Relaxed surfaces of MgCr3N4 (Pm-3m)

Miller indices refer to the conventional cell with roughly a = 4.2 Å. A slab's termination, or an adsorbate's site, needn't be the most stable one. Unless it was free, the lattice is the bulk crystal's, which may come from another functional.

A (100) slab (18 Cr, 6 Mg and 24 N atoms), relaxed in RPBE with the first 24 atoms held:
48
Lattice="5.8549 0 0 0 5.9856 0 0 0 24.7811" pbc="T T F"
N 5.628 0 5.792
N 2.7 2.993 5.792
N 2.742 0 5.882
N 5.669 2.993 5.882
Cr 1.466 1.506 6.027
Cr 4.394 1.487 6.027
Cr 1.466 4.48 6.027
Cr 4.394 4.499 6.027
N 1.295 1.522 7.934
N 4.223 1.471 7.934
N 1.295 4.464 7.934
N 4.223 4.515 7.934
Cr 2.844 0 8.008
Mg 5.722 0 8.008
Mg 2.794 2.993 8.008
Cr 5.771 2.993 8.008
N 2.729 0 10.094
N 5.657 0 10.094
Cr 1.265 1.496 10.094
Cr 4.193 1.496 10.094
N 2.729 2.993 10.094
N 5.657 2.993 10.094
Cr 1.265 4.489 10.094
Cr 4.193 4.489 10.094
Cr 2.627 0 12.149
Cr 5.554 2.993 12.149
Mg 5.586 0 12.185
N 1.213 1.483 12.168
N 4.14 1.51 12.168
Mg 2.658 2.993 12.185
N 1.213 4.503 12.168
N 4.14 4.476 12.168
Cr 1.106 1.504 14.246
Cr 4.033 1.489 14.246
Cr 1.106 4.482 14.246
Cr 4.033 4.497 14.246
N 2.7 0 14.297
N 5.574 0 14.299
N 2.646 2.993 14.299
N 5.627 2.993 14.297
Cr 2.341 0 16.161
Cr 5.268 2.993 16.161
N 1.182 1.424 16.365
N 4.109 1.569 16.365
N 4.109 4.417 16.365
N 1.182 4.562 16.365
Mg 5.466 0 16.479
Mg 2.538 2.993 16.479

A (100) slab (18 Cr, 6 Mg and 24 N atoms), relaxed in RPBE with the first 24 atoms held:
48
Lattice="5.8549 0 0 0 5.9856 0 0 0 24.7811" pbc="T T F"
Mg 5.468 0 5.786
Mg 2.54 2.993 5.786
N 1.182 1.425 5.9
N 4.11 1.568 5.9
N 4.11 4.418 5.9
N 1.182 4.561 5.9
Cr 2.344 0 6.1
Cr 5.272 2.993 6.1
N 2.698 0 7.967
N 5.576 0 7.97
Cr 1.105 1.504 8.019
Cr 4.032 1.489 8.019
N 2.649 2.993 7.97
N 5.625 2.993 7.967
Cr 1.105 4.482 8.019
Cr 4.032 4.497 8.019
Cr 2.663 0 10.094
Mg 5.591 0 10.094
N 1.199 1.496 10.094
N 4.127 1.496 10.094
Mg 2.663 2.993 10.094
Cr 5.591 2.993 10.094
N 1.199 4.489 10.094
N 4.127 4.489 10.094
Cr 1.301 1.493 12.13
Cr 4.228 1.5 12.13
Cr 1.301 4.493 12.13
Cr 4.228 4.486 12.13
N 2.662 0 12.2
N 5.611 0 12.186
N 2.683 2.993 12.186
N 5.59 2.993 12.2
Cr 2.83 0 14.263
Mg 5.709 0 14.261
N 1.278 1.526 14.344
N 4.205 1.467 14.344
Mg 2.781 2.993 14.261
Cr 5.757 2.993 14.263
N 1.278 4.46 14.344
N 4.205 4.519 14.344
Cr 1.453 1.505 16.246
Cr 4.38 1.487 16.246
Cr 1.453 4.48 16.246
Cr 4.38 4.498 16.246
N 2.721 0 16.4
N 5.648 2.993 16.4
N 5.607 0 16.481
N 2.68 2.993 16.481

A (100) slab with H added as an adsorbate (36 Cr, 1 H, 12 Mg and 48 N atoms), relaxed in RPBE with the first 48 atoms held:
97
Lattice="5.8549 5.9856 0 -5.8549 5.9856 0 0 0 24.7811" pbc="T T F"
Mg 2.54 2.993 5.786
Mg -0.387 5.986 5.786
Mg 5.468 5.986 5.786
Mg 2.54 8.978 5.786
N 1.182 1.425 5.9
N -1.745 4.418 5.9
N 4.11 4.418 5.9
N 1.182 4.561 5.9
N 1.182 7.411 5.9
N -1.745 7.553 5.9
N 4.11 7.553 5.9
N 1.182 10.546 5.9
Cr -0.583 2.993 6.1
Cr -3.511 5.986 6.1
Cr 2.344 5.986 6.1
Cr -0.583 8.978 6.1
Cr 1.105 1.504 8.019
N -0.23 2.993 7.967
N 2.649 2.993 7.97
Cr -1.823 4.497 8.019
Cr 1.105 4.482 8.019
Cr 4.032 4.497 8.019
N -3.157 5.986 7.967
N -0.279 5.986 7.97
N 2.698 5.986 7.967
N 5.576 5.986 7.97
Cr -1.823 7.475 8.019
Cr 1.105 7.49 8.019
Cr 4.032 7.475 8.019
N -0.23 8.978 7.967
N 2.649 8.978 7.97
Cr 1.105 10.467 8.019
N 1.199 1.496 10.094
Cr -0.264 2.993 10.094
Mg 2.663 2.993 10.094
N -1.728 4.489 10.094
N 1.199 4.489 10.094
N 4.127 4.489 10.094
Cr -3.192 5.986 10.094
Mg -0.264 5.986 10.094
Cr 2.663 5.986 10.094
Mg 5.591 5.986 10.094
N -1.728 7.482 10.094
N 1.199 7.482 10.094
N 4.127 7.482 10.094
Cr -0.264 8.978 10.094
Mg 2.663 8.978 10.094
N 1.199 10.475 10.094
Cr 1.306 1.495 12.132
Cr -1.623 4.486 12.125
Cr 1.306 4.49 12.132
Cr 4.229 4.481 12.127
Cr -1.626 7.49 12.127
Cr 1.307 7.476 12.125
Cr 4.232 7.485 12.125
Cr 1.307 10.481 12.125
N -0.272 2.993 12.207
N 2.679 2.993 12.202
N -3.198 5.988 12.207
N -0.251 5.989 12.179
N 2.657 5.983 12.207
N 5.604 5.982 12.179
N -0.273 8.978 12.208
N 2.68 8.978 12.177
Mg -0.147 5.984 14.239
Mg 5.708 5.988 14.239
Mg 2.785 8.978 14.239
N 1.28 1.524 14.347
Cr -0.106 2.993 14.268
Mg 2.771 2.993 14.318
N -1.655 4.523 14.336
N 1.28 4.462 14.347
Cr -3.026 5.993 14.264
Cr 2.829 5.978 14.264
N 4.2 7.448 14.336
N 1.283 7.512 14.331
Cr -0.099 8.978 14.267
N 1.283 10.444 14.331
N 4.206 4.515 14.361
N -1.649 7.456 14.361
Cr -1.507 4.471 16.245
Cr -1.389 7.452 16.243
Cr 1.476 7.503 16.23
Cr 4.348 7.5 16.245
Cr -1.389 10.505 16.243
Cr 1.476 10.454 16.23
Cr 1.293 1.404 16.265
Cr 1.293 4.582 16.265
N -0.18 2.993 16.422
N -3.151 5.982 16.421
N 2.704 5.989 16.421
N -0.166 8.978 16.428
N -0.212 5.963 16.465
N 5.643 6.009 16.465
N 2.711 8.978 16.464
N 2.758 2.993 16.593
H 2.787 2.993 17.622

A (100) slab (36 Cr, 12 Mg and 48 N atoms, net moment 0.1 μB), relaxed in RPBE with the first 48 atoms held:
96
Lattice="5.8549 5.9856 0 -5.8549 5.9856 0 0 0 24.7811" pbc="T T F"
Mg 2.54 2.993 5.786
Mg -0.387 5.986 5.786
Mg 5.468 5.986 5.786
Mg 2.54 8.978 5.786
N 1.182 1.425 5.9
N -1.745 4.418 5.9
N 4.11 4.418 5.9
N 1.182 4.561 5.9
N 1.182 7.411 5.9
N -1.745 7.553 5.9
N 4.11 7.553 5.9
N 1.182 10.546 5.9
Cr -0.583 2.993 6.1
Cr -3.511 5.986 6.1
Cr 2.344 5.986 6.1
Cr -0.583 8.978 6.1
Cr 1.105 1.504 8.019
N -0.23 2.993 7.967
N 2.649 2.993 7.97
Cr -1.823 4.497 8.019
Cr 1.105 4.482 8.019
Cr 4.032 4.497 8.019
N -3.157 5.986 7.967
N -0.279 5.986 7.97
N 2.698 5.986 7.967
N 5.576 5.986 7.97
Cr -1.823 7.475 8.019
Cr 1.105 7.49 8.019
Cr 4.032 7.475 8.019
N -0.23 8.978 7.967
N 2.649 8.978 7.97
Cr 1.105 10.467 8.019
N 1.199 1.496 10.094
Cr -0.264 2.993 10.094
Mg 2.663 2.993 10.094
N -1.728 4.489 10.094
N 1.199 4.489 10.094
N 4.127 4.489 10.094
Cr -3.192 5.986 10.094
Mg -0.264 5.986 10.094
Cr 2.663 5.986 10.094
Mg 5.591 5.986 10.094
N -1.728 7.482 10.094
N 1.199 7.482 10.094
N 4.127 7.482 10.094
Cr -0.264 8.978 10.094
Mg 2.663 8.978 10.094
N 1.199 10.475 10.094
Cr 1.302 1.493 12.13
Cr -1.625 4.485 12.13
Cr 1.302 4.492 12.13
Cr 4.23 4.485 12.129
Cr -1.625 7.486 12.129
Cr 1.303 7.478 12.128
Cr 4.23 7.486 12.13
Cr 1.303 10.479 12.128
N -0.268 2.993 12.201
N 2.682 2.993 12.187
N -3.196 5.986 12.202
N -0.245 5.986 12.186
N 2.659 5.985 12.202
N 5.609 5.985 12.186
N -0.268 8.978 12.202
N 2.682 8.978 12.187
N 1.279 1.526 14.345
Cr -0.098 2.993 14.262
Mg 2.783 2.993 14.264
N -1.649 4.519 14.344
N 1.279 4.46 14.345
N 4.206 4.519 14.347
Cr -3.024 5.987 14.258
Mg -0.146 5.986 14.261
Cr 2.831 5.984 14.258
Mg 5.709 5.985 14.261
N -1.649 7.452 14.347
N 1.278 7.512 14.345
N 4.206 7.452 14.344
Cr -0.099 8.978 14.267
Mg 2.783 8.978 14.261
N 1.278 10.445 14.345
Cr 1.451 1.508 16.248
Cr -1.474 4.499 16.247
Cr 1.451 4.478 16.248
Cr 1.454 7.491 16.245
Cr 4.381 7.473 16.247
Cr 1.454 10.466 16.245
Cr 4.381 4.5 16.25
Cr -1.474 7.472 16.25
N -0.203 2.993 16.404
N -3.136 5.985 16.404
N 2.719 5.986 16.404
N -0.2 8.978 16.401
N 2.679 2.993 16.486
N -0.249 5.987 16.485
N 5.606 5.984 16.485
N 2.681 8.978 16.482

A (100) slab with Cl added as an adsorbate (1 Cl, 36 Cr, 12 Mg and 48 N atoms, net moment 1.1 μB), relaxed in RPBE with the first 48 atoms held:
97
Lattice="5.8549 5.9856 0 -5.8549 5.9856 0 0 0 24.7811" pbc="T T F"
N 2.7 2.993 5.792
N -0.227 5.986 5.792
N 5.628 5.986 5.792
N 2.7 8.978 5.792
N -0.186 2.993 5.882
N -3.113 5.986 5.882
N 2.742 5.986 5.882
N -0.186 8.978 5.882
Cr 1.466 1.506 6.027
Cr -1.461 4.499 6.027
Cr 1.466 4.48 6.027
Cr 4.394 4.499 6.027
Cr -1.461 7.473 6.027
Cr 1.466 7.491 6.027
Cr 4.394 7.473 6.027
Cr 1.466 10.466 6.027
N 1.295 1.522 7.934
N -1.632 4.515 7.934
N 1.295 4.464 7.934
N 4.223 4.515 7.934
N -1.632 7.457 7.934
N 1.295 7.507 7.934
N 4.223 7.457 7.934
N 1.295 10.449 7.934
Cr -0.084 2.993 8.008
Mg 2.794 2.993 8.008
Cr -3.011 5.986 8.008
Mg -0.133 5.986 8.008
Cr 2.844 5.986 8.008
Mg 5.722 5.986 8.008
Cr -0.084 8.978 8.008
Mg 2.794 8.978 8.008
Cr 1.265 1.496 10.094
N -0.198 2.993 10.094
N 2.729 2.993 10.094
Cr -1.662 4.489 10.094
Cr 1.265 4.489 10.094
Cr 4.193 4.489 10.094
N -3.126 5.986 10.094
N -0.198 5.986 10.094
N 2.729 5.986 10.094
N 5.657 5.986 10.094
Cr -1.662 7.482 10.094
Cr 1.265 7.482 10.094
Cr 4.193 7.482 10.094
N -0.198 8.978 10.094
N 2.729 8.978 10.094
Cr 1.265 10.475 10.094
Cr -0.313 2.97 12.144
Cr 2.587 6.01 12.146
Cr -0.294 8.94 12.143
N 1.213 1.482 12.222
Mg 2.663 2.968 12.201
N -1.699 4.464 12.195
N 1.223 4.499 12.214
N 4.162 4.462 12.174
Cr -3.239 6.02 12.158
Mg -0.266 5.993 12.192
Mg 5.589 6.003 12.179
N -1.712 7.486 12.218
N 1.204 7.47 12.18
N 4.14 7.492 12.205
Mg 2.66 8.957 12.185
N 1.236 10.501 12.186
Cr -1.811 4.515 14.102
Cr 4.086 4.476 14.067
Cr 1.081 10.409 14.088
Cr 1.136 4.479 14.175
N -0.27 8.988 14.175
Cr 1.101 1.463 14.281
N -0.238 2.975 14.342
N -3.16 5.997 14.343
N 2.683 5.991 14.276
Cr -1.738 7.49 14.321
Cr 1.02 7.51 14.289
Cr 4.03 7.485 14.255
N 2.744 3.056 14.403
N -0.267 5.927 14.403
N 5.622 5.893 14.378
N 2.699 9.041 14.366
Cr 2.387 6.371 16.114
Cr -0.515 2.504 16.186
Cr -3.446 6.362 16.192
N 1.101 1.655 16.411
N 4.013 7.208 16.383
N 1.065 7.656 16.363
Mg 2.748 3.142 16.595
N -1.857 7.199 16.557
Mg 2.658 9.122 16.578
Mg -0.275 11.655 16.611
N 1.771 4.928 16.694
Mg -0.241 5.692 16.71
N -4.084 4.963 16.831
N -1.149 3.871 16.884
Cr -0.533 8.309 17.217
N -1.13 9.855 17.165
Cl -0.199 7.338 19.224

A (100) slab (36 Cr, 12 Mg and 48 N atoms), relaxed in RPBE with the first 48 atoms held:
96
Lattice="5.8549 5.9856 0 -5.8549 5.9856 0 0 0 24.7811" pbc="T T F"
N 2.7 2.993 5.792
N -0.227 5.986 5.792
N 5.628 5.986 5.792
N 2.7 8.978 5.792
N -0.186 2.993 5.882
N -3.113 5.986 5.882
N 2.742 5.986 5.882
N -0.186 8.978 5.882
Cr 1.466 1.506 6.027
Cr -1.461 4.499 6.027
Cr 1.466 4.48 6.027
Cr 4.394 4.499 6.027
Cr -1.461 7.473 6.027
Cr 1.466 7.491 6.027
Cr 4.394 7.473 6.027
Cr 1.466 10.466 6.027
N 1.295 1.522 7.934
N -1.632 4.515 7.934
N 1.295 4.464 7.934
N 4.223 4.515 7.934
N -1.632 7.457 7.934
N 1.295 7.507 7.934
N 4.223 7.457 7.934
N 1.295 10.449 7.934
Cr -0.084 2.993 8.008
Mg 2.794 2.993 8.008
Cr -3.011 5.986 8.008
Mg -0.133 5.986 8.008
Cr 2.844 5.986 8.008
Mg 5.722 5.986 8.008
Cr -0.084 8.978 8.008
Mg 2.794 8.978 8.008
Cr 1.265 1.496 10.094
N -0.198 2.993 10.094
N 2.729 2.993 10.094
Cr -1.662 4.489 10.094
Cr 1.265 4.489 10.094
Cr 4.193 4.489 10.094
N -3.126 5.986 10.094
N -0.198 5.986 10.094
N 2.729 5.986 10.094
N 5.657 5.986 10.094
Cr -1.662 7.482 10.094
Cr 1.265 7.482 10.094
Cr 4.193 7.482 10.094
N -0.198 8.978 10.094
N 2.729 8.978 10.094
Cr 1.265 10.475 10.094
Cr -0.319 2.965 12.135
Cr -3.246 6.012 12.135
Cr 2.608 6.01 12.135
Cr -0.32 8.952 12.137
N 1.209 1.485 12.212
Mg 2.659 2.975 12.181
N -1.703 4.469 12.182
N 1.224 4.506 12.181
N 4.151 4.469 12.181
Mg -0.268 6.002 12.183
Mg 5.587 6.001 12.183
N -1.718 7.492 12.212
N 1.209 7.471 12.212
N 4.138 7.492 12.212
Mg 2.66 8.96 12.182
N 1.224 10.491 12.183
Cr -1.807 4.518 14.09
Cr 1.127 4.459 14.093
Cr 4.048 4.517 14.089
Cr 1.128 10.443 14.095
Cr 1.111 1.483 14.27
N -0.236 2.988 14.33
N -3.165 5.991 14.328
N 2.691 5.99 14.327
Cr -1.812 7.491 14.269
Cr 1.116 7.47 14.27
Cr 4.044 7.493 14.271
N -0.236 8.973 14.331
N 2.705 3.062 14.375
N -0.226 5.914 14.376
N 5.629 5.912 14.376
N 2.703 9.047 14.376
Cr -0.476 2.573 16.19
Cr -3.404 6.4 16.188
Cr 2.452 6.4 16.187
Cr -0.475 8.557 16.192
N 1.136 1.697 16.403
N -1.792 7.276 16.404
N 4.064 7.277 16.403
N 1.137 7.683 16.405
Mg 2.724 3.199 16.588
Mg -0.209 5.773 16.585
Mg 2.723 9.181 16.588
Mg -0.207 11.758 16.586
N -1.092 3.951 16.905
N -4.017 5.02 16.899
N 1.835 5.021 16.903
N -1.087 9.934 16.914
